Relaxed surfaces of FeZn (P4/mmm)

Miller indices refer to the conventional cell with roughly a = 2.6 Å, c = 3.8 Å. A slab's termination, or an adsorbate's site, needn't be the most stable one. Unless it was free, the lattice is the bulk crystal's, which may come from another functional.

A (101) slab (7 Fe and 7 Zn atoms, net moment 18.2 μB), relaxed in r2SCAN:
14
Lattice="2.5357 0 0 0 4.6449 0 0 0 26.8871" pbc="T T F"
Zn 1.268 2.3 6.893
Fe 0 4.594 7.145
Zn 1.268 0.97 9.177
Fe 0 3.266 9.184
Fe 0 1.869 11.327
Zn 1.268 4.199 11.311
Fe 0 0.492 13.444
Zn 1.268 2.815 13.444
Zn 1.268 1.43 15.577
Fe 0 3.761 15.56
Zn 1.268 0.014 17.71
Fe 0 2.363 17.703
Fe 0 1.035 19.742
Zn 1.268 3.329 19.994

A (110) slab (7 Fe and 7 Zn atoms, net moment 17.9 μB), relaxed in r2SCAN:
14
Lattice="3.586 0 0 0 3.8917 0 0 0 24.8981" pbc="T T F"
Zn 1.793 1.946 6.994
Fe 0 0 7.19
Fe 1.793 0 8.854
Zn 0 1.946 8.855
Fe 0 0 10.664
Zn 1.793 1.946 10.65
Fe 1.793 0 12.449
Zn 0 1.946 12.449
Fe 0 0 14.234
Zn 1.793 1.946 14.248
Fe 1.793 0 16.044
Zn 0 1.946 16.043
Fe 0 0 17.708
Zn 1.793 1.946 17.904

A (100) slab (12 Fe and 12 Zn atoms, net moment 31.6 μB), relaxed in r2SCAN:
24
Lattice="2.5357 0 0 0 7.7834 0 0 0 29.3542" pbc="T T F"
Fe 0 0 7.278
Zn 1.268 2.06 8.208
Zn 1.268 5.723 8.208
Fe 0 0 9.65
Fe 0 3.892 9.596
Zn 1.268 1.951 10.839
Zn 1.268 5.832 10.839
Fe 0 3.892 12.12
Fe 0 0 12.175
Zn 1.268 1.957 13.402
Zn 1.268 5.826 13.402
Fe 0 0 14.67
Fe 0 3.892 14.684
Zn 1.268 1.935 15.952
Zn 1.268 5.849 15.952
Fe 0 0 17.234
Fe 0 3.892 17.179
Zn 1.268 1.94 18.515
Zn 1.268 5.843 18.515
Fe 0 3.892 19.705
Fe 0 0 19.758
Zn 1.268 1.832 21.147
Zn 1.268 5.952 21.147
Fe 0 3.892 22.076

A (001) slab (4 Fe and 4 Zn atoms, net moment 10.3 μB), relaxed in r2SCAN with the first 4 atoms held:
8
Lattice="2.5357 0 0 0 2.5357 0 0 0 27.761" pbc="T T F"
Fe 0 0 10.962
Zn 1.268 1.268 12.908
Fe 0 0 14.853
Zn 1.268 1.268 16.799
Fe 0 0 7.092
Zn 1.268 1.268 9.028
Fe 0 0 18.741
Zn 1.268 1.268 20.627
